Relaxed structures from a DFT study of the C2/m CuAl(010) / 7.4 F atoms per nm² / C2/m CuAl(010) junction

They can include metastable forms and reference structures, such as a clean host or a free molecule. Learned potentials proposed many of the starting structures, and made any amorphous part.

The stack (Al53Cu53F5), relaxed in r2SCAN under constraints:
111
Lattice="6.8542 0 0 0.0055 9.823 0 0 0 34" pbc="T T F"
Cu 3.427 0 6.5
Cu 1.119 1.068 6.5
Al 5.524 1.531 6.5
Cu 3.307 2.533 6.5
Al 0.811 3.708 6.5
Al 3.43 4.912 6.5
Al 6.049 6.115 6.5
Cu 3.552 7.29 6.5
Al 1.336 8.292 6.5
Cu 5.74 8.755 6.5
Al 0 0 8.533
Al 2.619 1.204 8.533
Cu 0.123 2.378 8.533
Al 4.76 3.381 8.533
Cu 2.31 3.843 8.533
Cu 0.003 4.912 8.533
Cu 4.549 5.98 8.533
Al 2.099 6.442 8.533
Cu 6.737 7.445 8.533
Al 4.241 8.619 8.533
Al 5.515 1.526 10.549
Cu 1.122 1.081 10.558
Cu 3.292 2.529 10.586
Al 0.842 3.69 10.563
Al 3.425 4.911 10.594
Al 6.001 6.152 10.578
Cu 3.561 7.292 10.578
Al 1.336 8.295 10.571
Cu 5.737 8.745 10.564
Cu 3.435 9.812 10.554
Al 6.835 0.022 12.535
Cu 6.855 4.928 12.495
Al 2.6 1.113 12.579
Cu 0.164 2.442 12.649
Al 4.718 3.379 12.573
Al 2.11 6.434 12.565
Al 4.269 8.648 12.609
Cu 2.272 3.881 12.669
Cu 4.544 5.948 12.707
Cu 6.715 7.407 12.669
Al 5.484 1.58 14.432
Al 1.41 8.345 14.418
Cu 3.203 2.479 14.513
Cu 1.041 1.036 14.619
Cu 3.65 7.311 14.631
Cu 5.844 8.929 14.63
Cu 3.474 0.003 14.696
F 6.412 4.735 14.91
Al 3.48 4.869 14.918
Al 5.935 6.508 15.011
Al 0.894 3.509 15.143
F 1.845 5.015 15.675
Al 2.42 1.397 16.589
F 4.237 4.63 16.588
Cu 4.782 0.927 16.713
Cu 4.659 8.363 16.701
Al 0.262 9.567 16.717
F 6.323 6.189 16.77
Al 2.382 7.513 16.763
F 0.343 3.584 16.928
Al 3.807 4.716 18.382
Al 1.3 3.49 18.496
Al 6.205 6.733 18.522
Cu 3.473 2.317 18.582
Al 5.815 1.896 18.666
Al 3.443 9.658 18.721
Cu 1.272 1.016 18.771
Cu 1.658 5.875 18.844
Cu 3.764 7.217 18.759
Cu 1.302 8.313 18.77
Cu 5.835 9.181 18.771
Cu 4.776 3.351 20.542
Al 0.062 4.951 20.615
Cu 4.649 5.839 20.631
Cu 0.269 2.399 20.69
Cu 4.902 0.812 20.759
Cu 2.488 4.403 20.757
Al 2.216 7.174 20.801
Al 4.813 8.241 20.815
Al 0.507 9.531 20.765
Al 2.676 1.813 20.893
Al 5.589 2.174 22.733
Al 3.978 4.538 22.731
Cu 1.208 0.997 22.792
Al 1.329 3.393 22.776
Cu 1.49 5.767 22.757
Al 6.118 6.725 22.765
Cu 3.668 7.181 22.804
Cu 1.353 8.294 22.8
Cu 5.909 9.341 22.806
Al 3.457 9.79 22.796
Cu 4.899 0.834 24.811
Al 2.683 1.837 24.811
Cu 0.233 2.299 24.811
Cu 4.78 3.367 24.811
Cu 2.472 4.436 24.811
Al 0.022 4.898 24.811
Cu 4.66 5.901 24.811
Al 2.163 7.075 24.811
Al 4.782 8.279 24.811
Al 0.547 9.483 24.811
Cu 1.23 0.989 26.844
Al 5.588 2.164 26.844
Al 1.352 3.367 26.844
Al 3.971 4.571 26.844
Cu 1.475 5.746 26.844
Al 6.113 6.748 26.844
Cu 3.663 7.211 26.844
Cu 1.355 8.279 26.844
Cu 5.902 9.347 26.844
Al 3.452 9.81 26.844

The stack (Al49Cu49F5), relaxed in r2SCAN under constraints:
103
Lattice="6.8542 0 0 0.0055 9.823 0 0 0 34" pbc="T T F"
Cu 3.427 0 6.5
Cu 1.119 1.068 6.5
Al 5.524 1.531 6.5
Cu 3.307 2.533 6.5
Al 0.811 3.708 6.5
Al 3.43 4.912 6.5
Al 6.049 6.115 6.5
Cu 3.552 7.29 6.5
Al 1.336 8.292 6.5
Cu 5.74 8.755 6.5
Al 0 0 8.533
Al 2.619 1.204 8.533
Cu 0.123 2.378 8.533
Al 4.76 3.381 8.533
Cu 2.31 3.843 8.533
Cu 0.003 4.912 8.533
Cu 4.549 5.98 8.533
Al 2.099 6.442 8.533
Cu 6.737 7.445 8.533
Al 4.241 8.619 8.533
Al 5.506 1.534 10.394
Cu 1.087 1.096 10.505
Cu 5.713 8.677 10.534
Cu 3.406 0.001 10.602
Al 0.8 3.714 10.619
Al 3.431 4.898 10.59
Al 6.051 6.07 10.587
Cu 3.539 7.283 10.559
Al 1.329 8.307 10.634
Cu 3.274 2.518 10.657
Al 6.714 0.035 12.479
Al 2.255 1.127 12.618
Cu 4.593 1.197 12.638
Cu 2.268 3.865 12.644
Cu 4.55 6.041 12.591
Cu 6.702 7.423 12.629
Al 4.204 8.536 12.623
Cu 0.039 2.44 12.745
Cu 6.838 4.92 12.719
Al 2.113 6.344 12.693
Al 4.733 3.617 12.846
Al 1.511 8.536 14.05
Cu 3.206 2.469 14.568
Cu 5.827 8.892 14.644
Cu 3.493 0.044 14.712
Cu 3.458 4.92 14.686
Al 5.753 6.271 14.741
Cu 3.536 7.358 14.705
Cu 1.053 1.004 14.758
Al 5.558 1.576 14.82
Al 1.061 3.543 14.797
F 0.481 6.009 15.558
F 5.569 2.535 16.339
F 0.807 3.835 16.58
Al 1.926 6.502 16.556
Al 4.073 3.573 16.694
F 1.234 8.132 16.7
Al 2.582 1.234 16.759
Cu 4.216 6.026 16.823
Al 4.44 8.638 16.773
Al 0.173 9.615 16.774
F 0.726 6.122 17.889
Al 0.826 3.458 18.464
Al 5.966 6.389 18.713
Cu 3.455 0.079 18.815
Cu 1.011 1.017 18.794
Cu 3.172 2.602 18.82
Cu 5.384 4.038 18.935
Al 3.184 5.056 18.906
Cu 3.616 7.424 18.864
Cu 5.838 8.943 18.878
Al 5.423 1.577 19.082
Al 1.513 8.54 19.48
Cu 6.755 4.967 20.836
Al 2.491 1.237 20.894
Cu 0.03 2.47 20.928
Cu 2.138 3.862 20.858
Cu 4.498 6.031 20.893
Cu 6.639 7.497 20.906
Al 4.203 8.683 20.922
Al 6.714 0.11 21.025
Al 2.017 6.414 21.048
Al 4.602 3.443 21.124
Cu 3.332 0.053 22.975
Cu 1.024 1.121 22.975
Al 5.428 1.583 22.975
Cu 3.212 2.586 22.975
Al 0.715 3.761 22.975
Al 3.334 4.964 22.975
Al 5.953 6.168 22.975
Cu 3.457 7.343 22.975
Al 1.241 8.345 22.975
Cu 5.645 8.807 22.975
Al 6.759 0.053 25.008
Al 2.523 1.256 25.008
Cu 0.027 2.431 25.008
Al 4.665 3.434 25.008
Cu 2.215 3.896 25.008
Cu 6.761 4.964 25.008
Cu 4.454 6.033 25.008
Al 2.004 6.495 25.008
Cu 6.642 7.497 25.008
Al 4.145 8.672 25.008

The stack (Al49Cu49F5), relaxed in r2SCAN under constraints:
103
Lattice="6.8542 0 0 0.0055 9.823 0 0 0 34" pbc="T T F"
Cu 3.427 0 6.5
Cu 1.119 1.068 6.5
Al 5.524 1.531 6.5
Cu 3.307 2.533 6.5
Al 0.811 3.708 6.5
Al 3.43 4.912 6.5
Al 6.049 6.115 6.5
Cu 3.552 7.29 6.5
Al 1.336 8.292 6.5
Cu 5.74 8.755 6.5
Al 0 0 8.533
Al 2.619 1.204 8.533
Cu 0.123 2.378 8.533
Al 4.76 3.381 8.533
Cu 2.31 3.843 8.533
Cu 0.003 4.912 8.533
Cu 4.549 5.98 8.533
Al 2.099 6.442 8.533
Cu 6.737 7.445 8.533
Al 4.241 8.619 8.533
Cu 1.119 1.081 10.52
Al 5.526 1.556 10.509
Al 6.016 6.121 10.544
Cu 5.726 8.698 10.534
Cu 3.438 0.011 10.614
Al 0.836 3.675 10.58
Al 3.413 4.904 10.597
Cu 3.552 7.283 10.586
Al 1.342 8.298 10.615
Cu 3.274 2.526 10.657
Al 6.781 0.012 12.481
Cu 6.85 4.932 12.485
Al 2.351 1.149 12.649
Cu 4.589 6.024 12.64
Cu 6.725 7.407 12.633
Al 4.232 8.547 12.632
Cu 0.079 2.414 12.675
Al 4.699 3.569 12.679
Cu 2.205 3.827 12.731
Al 2.136 6.33 12.695
Cu 4.735 1.169 12.928
Al 1.529 8.519 14.082
Cu 5.848 8.905 14.619
Cu 3.319 2.486 14.652
Cu 3.343 4.932 14.699
Cu 3.621 7.343 14.732
Cu 3.465 0.005 14.751
Cu 1.028 1.029 14.775
Al 5.793 6.109 14.812
Al 1.087 3.461 14.988
F 6.379 4.36 15.013
Al 5.495 1.518 15.315
F 0.571 6.345 15.552
Al 1.97 6.584 16.646
Al 4.188 3.543 16.735
Al 2.659 1.217 16.811
F 0.993 3.849 16.785
Cu 4.224 6.02 16.841
Al 4.49 8.665 16.79
Al 0.201 9.659 16.793
F 1.323 8.221 16.888
F 0.728 6.114 17.893
Al 5.509 1.563 18.397
Al 0.927 3.466 18.576
Al 5.978 6.358 18.732
Cu 1.067 1.017 18.835
Cu 3.505 0.076 18.874
Cu 3.242 2.578 18.896
Cu 5.456 3.952 18.902
Al 3.277 5.036 18.933
Cu 3.638 7.414 18.873
Cu 5.846 8.91 18.907
Al 1.536 8.546 19.499
Cu 0.037 2.472 20.838
Cu 6.762 4.953 20.821
Al 2.497 1.226 20.914
Cu 2.162 3.871 20.869
Cu 4.518 6.034 20.912
Cu 6.662 7.494 20.909
Al 4.207 8.654 20.936
Al 6.66 0.141 20.98
Al 2.036 6.409 21.035
Al 4.615 3.393 21.083
Cu 3.342 0.046 22.965
Cu 1.034 1.114 22.965
Al 5.438 1.576 22.965
Cu 3.222 2.579 22.965
Al 0.726 3.754 22.965
Al 3.344 4.957 22.965
Al 5.963 6.161 22.965
Cu 3.467 7.336 22.965
Al 1.251 8.338 22.965
Cu 5.655 8.8 22.965
Al 6.769 0.046 24.998
Al 2.534 1.249 24.998
Cu 0.037 2.424 24.998
Al 4.675 3.427 24.998
Cu 2.225 3.889 24.998
Cu 6.772 4.957 24.998
Cu 4.464 6.026 24.998
Al 2.014 6.488 24.998
Cu 6.652 7.49 24.998
Al 4.155 8.665 24.998

The stack (Al49Cu49F5), relaxed in r2SCAN under constraints:
103
Lattice="6.8542 0 0 0.0055 9.823 0 0 0 34" pbc="T T F"
Cu 3.427 0 6.5
Cu 1.119 1.068 6.5
Al 5.524 1.531 6.5
Cu 3.307 2.533 6.5
Al 0.811 3.708 6.5
Al 3.43 4.912 6.5
Al 6.049 6.115 6.5
Cu 3.552 7.29 6.5
Al 1.336 8.292 6.5
Cu 5.74 8.755 6.5
Al 0 0 8.533
Al 2.619 1.204 8.533
Cu 0.123 2.378 8.533
Al 4.76 3.381 8.533
Cu 2.31 3.843 8.533
Cu 0.003 4.912 8.533
Cu 4.549 5.98 8.533
Al 2.099 6.442 8.533
Cu 6.737 7.445 8.533
Al 4.241 8.619 8.533
Al 5.523 1.541 10.537
Al 0.797 3.739 10.537
Al 3.451 4.893 10.547
Cu 1.15 1.098 10.567
Cu 3.309 2.506 10.573
Al 6.052 6.106 10.584
Cu 3.559 7.287 10.616
Al 1.326 8.311 10.568
Cu 5.708 8.735 10.575
Cu 3.442 9.806 10.625
Al 6.77 0.063 12.509
Cu 2.257 3.761 12.504
Al 2.086 6.339 12.531
Cu 0.103 2.414 12.562
Cu 4.525 5.923 12.6
Cu 6.678 7.453 12.639
Al 2.614 1.197 12.657
Al 4.701 3.418 12.677
Cu 6.843 4.889 12.652
Al 4.271 8.484 12.777
Al 1.703 8.508 14.007
Cu 3.079 4.936 14.463
Al 5.651 1.725 14.587
Cu 3.612 0.067 14.697
Cu 1.172 0.929 14.744
Cu 3.364 2.517 14.687
Al 1.015 3.478 14.669
Al 5.604 6.088 14.666
Cu 6.016 9.107 14.668
F 0.367 6.502 15.36
F 5.561 4.804 15.919
F 4.848 7.074 15.963
F 2.399 7.515 16.271
Al 1.628 5.92 16.479
Cu 4.928 0.659 16.716
Al 4.78 3.362 16.717
Cu 2.383 3.791 16.72
Al 2.564 1.3 16.8
Cu 0.19 2.292 16.813
Al 3.973 8.306 16.903
Al 0.316 9.598 16.911
F 0.388 6.361 17.687
Al 3.4 5.083 18.685
Al 1.052 3.641 18.821
Cu 3.54 0.089 18.877
Cu 1.238 1.113 18.93
Cu 3.401 2.611 18.94
Al 5.946 6.322 18.942
Cu 5.815 8.826 18.892
Al 5.657 1.515 18.952
Cu 5.551 3.939 19.029
Cu 3.677 7.393 19.127
Al 1.489 8.482 19.243
Cu 0.059 4.978 20.91
Al 0.014 0.084 21.029
Al 2.632 1.251 20.981
Cu 0.179 2.467 20.953
Cu 2.355 3.905 20.953
Cu 4.581 5.989 21.049
Al 2.152 6.463 20.983
Cu 6.764 7.497 20.992
Al 4.323 8.741 21.027
Al 4.778 3.417 21.228
Cu 3.453 0.046 23.046
Cu 1.146 1.114 23.046
Al 5.55 1.576 23.046
Cu 3.334 2.579 23.046
Al 0.837 3.754 23.046
Al 3.456 4.957 23.046
Al 6.075 6.161 23.046
Cu 3.579 7.336 23.046
Al 1.362 8.338 23.046
Cu 5.766 8.8 23.046
Al 0.026 0.046 25.079
Al 2.645 1.249 25.079
Cu 0.149 2.424 25.079
Al 4.787 3.427 25.079
Cu 2.337 3.889 25.079
Cu 0.029 4.957 25.079
Cu 4.576 6.026 25.079
Al 2.126 6.488 25.079
Cu 6.763 7.49 25.079
Al 4.267 8.665 25.079

The stack (Al54Cu54F5), relaxed in r2SCAN under constraints:
113
Lattice="6.8542 0 0 0.0055 9.823 0 0 0 34" pbc="T T F"
Cu 3.427 0 6.5
Cu 1.119 1.068 6.5
Al 5.524 1.531 6.5
Cu 3.307 2.533 6.5
Al 0.811 3.708 6.5
Al 3.43 4.912 6.5
Al 6.049 6.115 6.5
Cu 3.552 7.29 6.5
Al 1.336 8.292 6.5
Cu 5.74 8.755 6.5
Al 0 0 8.533
Al 2.619 1.204 8.533
Cu 0.123 2.378 8.533
Al 4.76 3.381 8.533
Cu 2.31 3.843 8.533
Cu 0.003 4.912 8.533
Cu 4.549 5.98 8.533
Al 2.099 6.442 8.533
Cu 6.737 7.445 8.533
Al 4.241 8.619 8.533
Al 5.522 1.514 10.541
Al 1.343 8.297 10.539
Cu 3.434 0.015 10.556
Cu 1.13 1.066 10.562
Cu 3.295 2.54 10.58
Al 0.832 3.71 10.57
Al 3.409 4.925 10.571
Al 6.068 6.099 10.595
Cu 3.557 7.305 10.583
Cu 5.741 8.724 10.564
Al 4.767 3.382 12.519
Al 2.595 1.196 12.616
Cu 0.119 2.364 12.556
Cu 0.021 4.875 12.645
Cu 4.575 6.015 12.58
Al 2.117 6.447 12.611
Al 4.291 8.706 12.584
Al 0.023 9.793 12.557
Cu 2.287 3.871 12.679
Cu 6.708 7.388 12.686
Al 5.54 1.541 14.513
Cu 3.666 7.421 14.522
Al 1.434 8.297 14.478
Cu 1.097 0.894 14.638
Cu 3.318 2.527 14.596
Al 3.61 4.921 14.575
Cu 3.486 0.057 14.651
Al 0.911 3.333 14.731
Cu 5.83 8.869 14.7
F 5.271 4.974 15.384
Al 5.773 6.689 15.593
F 0.554 5.974 15.912
F 2.777 5.102 16.166
Al 2.432 1.356 16.71
Cu 0.034 2.027 16.702
Al 4.615 2.86 16.691
Cu 2.827 8.567 16.669
Al 0.335 9.306 16.838
Cu 4.817 0.26 16.86
Al 1.918 6.418 17.021
F 5.521 6.584 17.348
F 4.671 4.407 17.599
Al 1.101 3.321 18.58
Al 5.703 1.756 18.905
Cu 3.319 2.146 18.905
Cu 1.276 8.107 18.869
Cu 1.177 0.837 18.968
Al 3.633 4.551 19.041
Cu 5.857 9.111 19.005
Al 3.412 9.515 18.966
Al 6.101 6.642 19.078
Cu 3.483 7.068 19.081
Cu 1.406 5.584 19.186
Cu 4.645 3.16 20.914
Cu 4.797 0.658 21.004
Cu 0.137 2.148 20.989
Al 6.752 4.68 20.981
Cu 4.553 5.704 20.986
Al 4.669 8.102 21.025
Al 0.433 9.303 21.003
Cu 2.301 4.153 21.086
Al 2.028 6.954 21.078
Al 2.537 1.592 21.162
Al 5.461 1.976 23.034
Al 3.844 4.352 23.036
Cu 3.551 7.001 23.042
Cu 1.083 0.785 23.058
Al 1.198 3.176 23.084
Cu 1.361 5.559 23.081
Al 5.998 6.55 23.051
Cu 1.224 8.091 23.073
Cu 5.785 9.157 23.057
Al 3.332 9.597 23.09
Cu 4.777 0.639 25.094
Al 2.561 1.641 25.094
Cu 0.111 2.104 25.094
Cu 4.658 3.172 25.094
Cu 2.35 4.24 25.094
Al 6.754 4.703 25.094
Cu 4.538 5.705 25.094
Al 2.041 6.88 25.094
Al 4.66 8.084 25.094
Al 0.425 9.287 25.094
Cu 1.108 0.794 27.127
Al 5.466 1.968 27.127
Al 1.23 3.172 27.127
Al 3.849 4.376 27.127
Cu 1.353 5.55 27.127
Al 5.991 6.553 27.127
Cu 3.541 7.015 27.127
Cu 1.233 8.084 27.127
Cu 5.78 9.152 27.127
Al 3.33 9.614 27.127

The stack (Al50Cu50F5), relaxed in r2SCAN under constraints:
105
Lattice="6.8542 0 0 0.0055 9.823 0 0 0 34" pbc="T T F"
Cu 3.427 0 6.5
Cu 1.119 1.068 6.5
Al 5.524 1.531 6.5
Cu 3.307 2.533 6.5
Al 0.811 3.708 6.5
Al 3.43 4.912 6.5
Al 6.049 6.115 6.5
Cu 3.552 7.29 6.5
Al 1.336 8.292 6.5
Cu 5.74 8.755 6.5
Al 0 0 8.533
Al 2.619 1.204 8.533
Cu 0.123 2.378 8.533
Al 4.76 3.381 8.533
Cu 2.31 3.843 8.533
Cu 0.003 4.912 8.533
Cu 4.549 5.98 8.533
Al 2.099 6.442 8.533
Cu 6.737 7.445 8.533
Al 4.241 8.619 8.533
Al 5.54 1.484 10.439
Al 3.429 4.912 10.409
Al 1.319 8.343 10.435
Cu 3.273 2.501 10.582
Al 0.769 3.68 10.606
Al 6.088 6.145 10.605
Cu 3.584 7.324 10.58
Cu 3.427 0.001 10.692
Cu 1.131 1.067 10.662
Cu 5.728 8.759 10.66
Al 4.801 3.435 12.305
Al 2.051 6.392 12.297
Cu 2.372 4.006 12.442
Cu 4.482 5.823 12.441
Cu 4.633 0.987 12.73
Cu 2.221 8.843 12.726
Al 6.851 0.004 12.777
Cu 0.054 2.412 12.773
Cu 6.852 4.915 12.75
Cu 6.8 7.417 12.771
Al 2.357 1.552 12.913
Al 4.496 8.28 12.907
Al 3.414 4.919 14.514
Cu 3.423 0.001 14.864
Al 0.424 3.614 14.869
Al 6.408 6.219 14.866
Cu 1.011 1.023 14.968
Al 5.486 1.44 14.983
Al 1.367 8.382 14.975
Cu 5.843 8.803 14.963
F 2.146 3.85 15.241
F 4.683 5.992 15.231
F 4.439 3.629 15.294
F 2.39 6.217 15.29
F 3.416 4.925 16.995
Cu 6.84 0.01 17.073
Cu 6.721 2.501 17.064
Cu 0.108 7.342 17.06
Cu 2.388 8.891 17.146
Cu 4.443 0.957 17.151
Al 4.397 3.381 17.156
Al 2.433 6.465 17.159
Al 2.073 1.514 17.294
Al 6.842 4.922 17.295
Al 4.756 8.333 17.283
Al 6.011 1.189 19.163
Al 1.282 3.382 19.223
Cu 5.672 3.859 19.217
Cu 1.155 5.988 19.217
Al 5.547 6.466 19.22
Al 0.82 8.657 19.161
Al 3.413 0.011 19.255
Cu 3.503 2.412 19.253
Cu 3.327 7.435 19.253
Cu 3.414 4.924 19.426
Cu 6.839 0.012 21.229
Cu 4.535 1.077 21.249
Cu 6.697 2.539 21.226
Cu 0.131 7.309 21.225
Cu 2.293 8.771 21.249
Al 2.066 1.534 21.271
Al 4.255 3.679 21.304
Al 6.84 4.924 21.259
Al 2.572 6.169 21.304
Al 4.762 8.313 21.272
Al 3.41 0.013 23.296
Al 6.029 1.217 23.296
Cu 3.533 2.392 23.296
Al 1.316 3.394 23.296
Cu 5.72 3.856 23.296
Cu 3.413 4.925 23.296
Cu 1.105 5.993 23.296
Al 5.509 6.455 23.296
Cu 3.293 7.458 23.296
Al 0.797 8.633 23.296
Cu 6.837 0.013 25.329
Cu 4.53 1.082 25.329
Al 2.08 1.544 25.329
Cu 6.717 2.546 25.329
Al 4.221 3.721 25.329
Al 6.84 4.925 25.329
Al 2.605 6.128 25.329
Cu 0.108 7.303 25.329
Al 4.746 8.306 25.329
Cu 2.296 8.768 25.329

One of the parted halves (Al24Cu26F), relaxed in r2SCAN with the first 20 atoms held:
51
Lattice="6.8542 0 0 0.0055 9.823 0 0 0 34" pbc="T T F"
Cu 3.427 0 6.5
Cu 1.119 1.068 6.5
Al 5.524 1.531 6.5
Cu 3.307 2.533 6.5
Al 0.811 3.708 6.5
Al 3.43 4.912 6.5
Al 6.049 6.115 6.5
Cu 3.552 7.29 6.5
Al 1.336 8.292 6.5
Cu 5.74 8.755 6.5
Al 0 0 8.533
Al 2.619 1.204 8.533
Cu 0.123 2.378 8.533
Al 4.76 3.381 8.533
Cu 2.31 3.843 8.533
Cu 0.003 4.912 8.533
Cu 4.549 5.98 8.533
Al 2.099 6.442 8.533
Cu 6.737 7.445 8.533
Al 4.241 8.619 8.533
Cu 3.427 0 10.579
Cu 1.105 1.065 10.567
Al 5.504 1.544 10.624
Cu 3.277 2.523 10.587
Al 0.801 3.703 10.553
Al 3.429 4.911 10.586
Al 6.057 6.119 10.553
Cu 3.582 7.299 10.587
Al 1.354 8.277 10.625
Cu 5.753 8.756 10.568
Al 2.571 1.156 12.624
Cu 0.078 2.413 12.625
Cu 2.25 3.815 12.562
Cu 6.854 4.91 12.563
Cu 4.605 6.006 12.562
Cu 6.777 7.408 12.626
Al 4.287 8.666 12.624
Al 6.859 9.822 12.62
Al 4.711 3.43 12.765
Al 2.143 6.39 12.766
Cu 3.427 4.911 14.477
Al 5.468 1.462 14.599
Cu 3.201 2.476 14.613
Cu 3.655 7.346 14.612
Al 1.388 8.36 14.599
Cu 3.426 0 14.671
Cu 1.067 1.06 14.666
Al 1.01 3.625 14.716
Al 5.846 6.195 14.716
Cu 5.79 8.761 14.667
F 0.003 4.91 15.592

One of the parted halves (Al25Cu23F4), relaxed in r2SCAN with the first 20 atoms held:
52
Lattice="6.8542 0 0 0.0055 9.823 0 0 0 34" pbc="T T F"
Cu 1.135 1.023 22.915
Al 5.539 1.485 22.915
Cu 3.323 2.488 22.915
Al 0.827 3.663 22.915
Al 3.446 4.866 22.915
Al 6.065 6.07 22.915
Cu 3.568 7.245 22.915
Al 1.352 8.247 22.915
Cu 5.756 8.709 22.915
Cu 3.448 9.778 22.915
Al 2.635 1.158 24.948
Cu 0.138 2.333 24.948
Al 4.776 3.336 24.948
Cu 2.326 3.798 24.948
Cu 0.018 4.866 24.948
Cu 4.565 5.935 24.948
Al 2.115 6.397 24.948
Cu 6.753 7.399 24.948
Al 4.256 8.574 24.948
Al 0.021 9.778 24.948
F 3.025 0.232 15.703
F 3.046 7.323 15.813
F 0.864 8.701 15.823
F 5.25 8.99 15.758
Al 4.683 3.12 16.64
Al 6.676 9.762 16.624
Cu 2.396 3.904 16.715
Al 3.764 8.703 16.672
Al 2.381 1.517 16.796
Cu 0.103 2.336 16.957
Al 2.007 6.29 17.006
Al 3.62 4.926 18.642
Al 6.156 6.246 18.631
Cu 1.06 0.806 18.81
Al 5.497 1.346 18.81
Al 1.178 3.69 18.757
Cu 5.716 3.791 18.775
Cu 3.662 7.312 18.823
Cu 5.761 8.728 18.827
Cu 3.398 9.803 18.821
Cu 3.398 2.498 18.948
Al 1.353 8.159 18.913
Cu 0.175 2.349 20.775
Cu 0.061 4.882 20.782
Cu 4.611 5.962 20.843
Al 2.587 1.155 20.873
Cu 2.364 3.821 20.895
Al 2.164 6.378 20.867
Cu 6.758 7.382 20.884
Al 4.255 8.605 20.883
Al 6.85 9.776 20.911
Al 4.792 3.35 21.034

One of the parted halves (Al24Cu26), relaxed in r2SCAN with the first 20 atoms held:
50
Lattice="6.8542 0 0 0.0055 9.823 0 0 0 34" pbc="T T F"
Cu 3.427 0 6.5
Cu 1.119 1.068 6.5
Al 5.524 1.531 6.5
Cu 3.307 2.533 6.5
Al 0.811 3.708 6.5
Al 3.43 4.912 6.5
Al 6.049 6.115 6.5
Cu 3.552 7.29 6.5
Al 1.336 8.292 6.5
Cu 5.74 8.755 6.5
Al 0 0 8.533
Al 2.619 1.204 8.533
Cu 0.123 2.378 8.533
Al 4.76 3.381 8.533
Cu 2.31 3.843 8.533
Cu 0.003 4.912 8.533
Cu 4.549 5.98 8.533
Al 2.099 6.442 8.533
Cu 6.737 7.445 8.533
Al 4.241 8.619 8.533
Cu 3.427 0.002 10.569
Cu 1.11 1.078 10.561
Al 5.507 1.536 10.61
Cu 3.289 2.526 10.584
Al 0.803 3.71 10.563
Al 3.427 4.912 10.591
Al 6.056 6.113 10.563
Cu 3.568 7.3 10.584
Al 1.348 8.287 10.61
Cu 5.744 8.744 10.561
Al 2.564 1.147 12.615
Cu 0.084 2.4 12.597
Cu 2.256 3.788 12.556
Cu 6.856 4.91 12.631
Cu 4.603 6.032 12.553
Cu 6.772 7.419 12.597
Al 4.287 8.675 12.617
Al 6.856 9.821 12.603
Al 4.716 3.439 12.755
Al 2.142 6.381 12.756
Cu 3.433 4.907 14.472
Cu 1.053 1.061 14.634
Al 5.447 1.468 14.587
Cu 3.157 2.48 14.584
Cu 3.698 7.333 14.583
Al 1.399 8.342 14.593
Cu 5.797 8.756 14.636
Al 0.913 3.73 14.719
Al 5.946 6.088 14.716
Cu 3.425 9.819 14.661

One of the parted halves (Al25Cu23F5), relaxed in r2SCAN with the first 20 atoms held:
53
Lattice="6.8542 0 0 0.0055 9.823 0 0 0 34" pbc="T T F"
Cu 1.135 1.023 22.915
Al 5.539 1.485 22.915
Cu 3.323 2.488 22.915
Al 0.827 3.663 22.915
Al 3.446 4.866 22.915
Al 6.065 6.07 22.915
Cu 3.568 7.245 22.915
Al 1.352 8.247 22.915
Cu 5.756 8.709 22.915
Cu 3.448 9.778 22.915
Al 2.635 1.158 24.948
Cu 0.138 2.333 24.948
Al 4.776 3.336 24.948
Cu 2.326 3.798 24.948
Cu 0.018 4.866 24.948
Cu 4.565 5.935 24.948
Al 2.115 6.397 24.948
Cu 6.753 7.399 24.948
Al 4.256 8.574 24.948
Al 0.021 9.778 24.948
F 2.106 5.444 15.583
F 5.623 9.174 15.64
F 3.472 7.62 15.746
F 1.083 8.187 15.98
Al 4.776 2.864 16.635
Al 2.538 1.267 16.734
Cu 2.453 3.669 16.668
Al 2.04 6.771 16.667
Al 4.233 8.874 16.736
Al 0.18 9.57 16.762
Cu 0.234 2.216 16.948
F 0.348 6.201 17.231
Al 3.53 4.94 18.6
Al 6.049 6.23 18.632
Cu 3.566 7.291 18.734
Cu 3.478 0.011 18.807
Al 5.603 1.333 18.817
Al 1.166 3.619 18.756
Cu 5.67 3.79 18.756
Cu 5.791 8.683 18.795
Cu 1.209 0.989 18.928
Cu 3.438 2.499 18.953
Al 1.453 8.368 19.195
Cu 0.173 2.367 20.829
Cu 0.044 4.884 20.752
Cu 4.575 5.948 20.816
Cu 6.744 7.378 20.847
Al 2.632 1.151 20.906
Cu 2.366 3.81 20.88
Al 2.144 6.35 20.898
Al 4.257 8.545 20.856
Al 6.818 9.799 20.929
Al 4.793 3.357 21.029

One of the parted halves (Al24Cu26F2), relaxed in r2SCAN with the first 20 atoms held:
52
Lattice="6.8542 0 0 0.0055 9.823 0 0 0 34" pbc="T T F"
Cu 3.427 0 6.5
Cu 1.119 1.068 6.5
Al 5.524 1.531 6.5
Cu 3.307 2.533 6.5
Al 0.811 3.708 6.5
Al 3.43 4.912 6.5
Al 6.049 6.115 6.5
Cu 3.552 7.29 6.5
Al 1.336 8.292 6.5
Cu 5.74 8.755 6.5
Al 0 0 8.533
Al 2.619 1.204 8.533
Cu 0.123 2.378 8.533
Al 4.76 3.381 8.533
Cu 2.31 3.843 8.533
Cu 0.003 4.912 8.533
Cu 4.549 5.98 8.533
Al 2.099 6.442 8.533
Cu 6.737 7.445 8.533
Al 4.241 8.619 8.533
Cu 3.418 0.003 10.557
Cu 1.105 1.07 10.556
Al 5.5 1.539 10.61
Cu 3.275 2.527 10.59
Al 0.802 3.715 10.554
Al 3.434 4.91 10.598
Al 6.057 6.117 10.568
Cu 3.576 7.29 10.596
Al 1.345 8.269 10.605
Cu 5.751 8.748 10.568
Al 2.566 1.178 12.613
Cu 0.068 2.403 12.599
Cu 2.245 3.821 12.574
Cu 0.022 4.916 12.584
Cu 4.633 5.986 12.614
Al 4.247 8.68 12.583
Al 0.027 9.815 12.592
Al 4.704 3.425 12.749
Al 2.156 6.41 12.747
Cu 6.762 7.416 12.65
Cu 3.394 4.905 14.489
Cu 5.707 8.918 14.54
Al 5.45 1.514 14.595
Cu 3.176 2.466 14.615
Cu 3.758 7.332 14.581
Cu 1.035 0.978 14.654
Al 0.957 3.518 14.708
Al 1.401 8.261 14.689
Cu 3.373 9.811 14.66
Al 5.996 6.199 14.809
F 6.719 4.682 15.605
F 0.464 7.092 15.8
